Relaxed surfaces of YBO3 (C2/c)

Miller indices refer to the conventional cell with roughly a = 12.2 Å, b = 7.1 Å, c = 9.3 Å, beta = 115.3°. A slab's termination, or an adsorbate's site, needn't be the most stable one. Unless it was free, the lattice is the bulk crystal's, which may come from another functional.

A (33-1) slab (36 B, 108 O and 36 Y atoms), relaxed in r2SCAN with the first 60 atoms held:
180
Lattice="6.9928 0 0 -0.1749 25.3715 0 0 0 26.6627" pbc="T T F"
O 6.692 2.152 11.704
O 0.249 23.341 11.74
O 4.841 13.793 11.973
O 2.102 17.834 11.989
O 2.065 20.302 12.001
B 2.539 2.024 12.065
O 4.736 16.228 12.062
Y -0.038 16.944 12.135
B 4.443 23.297 12.093
Y 6.814 12.737 12.234
O 4.421 4.995 12.291
B 4.985 6.254 12.312
O 6.352 6.338 12.326
O 4.283 7.43 12.324
Y 0.013 8.498 12.318
O 2.737 9.566 12.312
O 0.668 10.658 12.31
B 2.035 10.742 12.323
O 2.599 12.001 12.345
Y -0.074 21.184 12.318
Y 0.205 4.259 12.402
Y 0.065 0.052 12.501
B 2.402 19.07 12.543
O 2.283 0.767 12.574
B 4.48 14.971 12.571
O 4.779 22.065 12.635
O 4.743 24.533 12.646
O 2.178 3.203 12.663
O 0.327 14.843 12.932
O 6.596 19.026 12.896
O 3.094 19.075 13.731
O 3.818 14.892 13.767
O 1.417 5.344 14
O 5.671 9.385 14.016
O 5.634 11.853 14.028
O 1.313 7.779 14.089
B 1.019 14.848 14.12
B 5.933 18.947 14.092
Y 3.531 8.495 14.162
Y 3.583 0.049 14.345
O 6.306 1.117 14.339
O 4.237 2.209 14.337
Y 3.391 4.287 14.26
Y 3.495 12.735 14.345
O 0.822 21.917 14.318
B 1.387 23.176 14.339
B 5.604 2.293 14.35
O 6.168 3.552 14.372
Y 3.599 21.182 14.429
O 2.753 23.26 14.353
O 0.684 24.352 14.351
Y 3.459 16.974 14.528
B 1.057 6.522 14.598
B 5.971 10.621 14.569
O 5.678 17.69 14.601
O 1.356 13.616 14.662
O 1.319 16.084 14.673
O 5.573 20.125 14.69
O 3.172 10.577 14.923
O 3.896 6.394 14.959
O 6.573 23.276 7.648
O 0.319 2.179 7.672
O 6.616 14.799 7.725
O 0.285 19.03 7.7
B 1.68 2.175 8.078
B 5.236 23.219 8.118
O 2.238 0.945 8.24
B 1.592 19.019 8.241
O 4.958 5.209 8.341
B 5.31 14.839 8.269
O 4.646 24.434 8.306
Y 0.01 0.05 8.375
O 2.186 3.394 8.428
O 1.957 11.836 8.431
Y 0.012 21.191 8.428
Y -0.026 4.267 8.511
O 0.749 6.359 8.546
O 4.944 7.659 8.458
O 6.173 10.565 8.516
Y -0.047 16.923 8.483
O 2.128 20.25 8.471
O 4.783 21.984 8.492
O 1.977 9.381 8.551
Y -0.068 12.683 8.579
O 4.781 13.634 8.612
O 4.81 16.082 8.561
O 2.094 17.804 8.624
B 4.457 6.422 8.72
Y -0.009 8.467 8.685
B 2.467 10.631 8.803
O 3.403 6.372 9.641
O 3.54 10.649 9.697
B 5.777 10.564 9.843
Y 3.525 0.021 9.899
B 1.16 6.323 9.875
O 1.254 22.287 9.899
O 5.704 0.874 10.002
O 5.64 3.295 9.977
O 1.112 24.688 10.047
Y 3.527 4.183 10.076
Y 3.28 21.256 10.121
Y 3.561 17.043 10.224
O 6.044 17.949 10.246
Y 3.584 12.808 10.317
O 0.631 15.885 10.284
O 6.211 20.358 10.325
Y 3.475 8.498 10.372
O 0.919 13.513 10.38
B 1.437 14.79 10.389
O 2.779 14.937 10.44
B 5.484 19.195 10.36
O 1.175 5.057 10.456
O 1.171 7.552 10.543
O 5.8 9.337 10.513
O 5.761 11.796 10.464
O 4.132 19.241 10.459
B 5.973 2.101 10.563
B 0.9 23.432 10.558
O 3.219 2.07 10.864
O 3.694 23.333 10.927
O 6.72 10.585 15.736
O 0.377 6.477 15.799
O 2.425 0.995 16.119
B 4.615 6.446 16.1
B 2.521 10.487 16.105
O 4.613 24.581 16.15
O 2.421 3.49 16.207
O 6.282 14.677 16.204
O 0.642 18.981 16.222
O 4.653 22.122 16.199
Y 0.121 0.048 16.291
O 4.203 13.56 16.338
B 4.93 14.723 16.302
B 1.984 19.128 16.274
O 2.503 20.405 16.283
Y 6.83 21.11 16.346
O 4.37 15.969 16.417
Y 6.853 16.875 16.438
O 2.79 18.033 16.379
Y 0.141 12.663 16.542
Y 0.069 4.364 16.587
O 2.309 9.23 16.616
O 4.949 5.252 16.686
O 4.885 7.672 16.66
B 2.436 2.223 16.788
Y 0.071 8.526 16.764
O 2.167 11.631 16.763
B 4.637 23.354 16.819
O 0.193 2.175 17.022
O -0.119 23.269 16.966
B 6.132 2.125 17.943
B 0.954 23.287 17.86
Y 3.605 0.08 17.978
O 1.327 16.114 18.039
O 2.847 2.188 18.116
O 5.604 17.836 18.101
O 5.633 20.285 18.051
Y 3.489 21.235 18.083
O 4.241 23.353 18.147
O 1.445 24.538 18.112
O 5.645 0.888 18.204
Y 3.622 4.279 18.152
O 1.41 5.153 18.234
O 5.631 11.934 18.17
Y 3.409 12.727 18.234
O 1.293 13.668 18.192
Y 3.468 16.995 18.18
O 1.465 22.082 18.232
O 5.631 3.338 18.322
Y 3.586 8.497 18.288
O 1.358 7.602 18.423
O 5.767 9.484 18.357
B 1.829 14.899 18.422
B 5.103 19.079 18.394
B 5.178 10.699 18.544
B 1.916 6.372 18.585
O 3.798 19.119 18.937
O 3.277 6.368 18.99
O 3.841 10.642 19.015
O 3.136 14.888 18.963
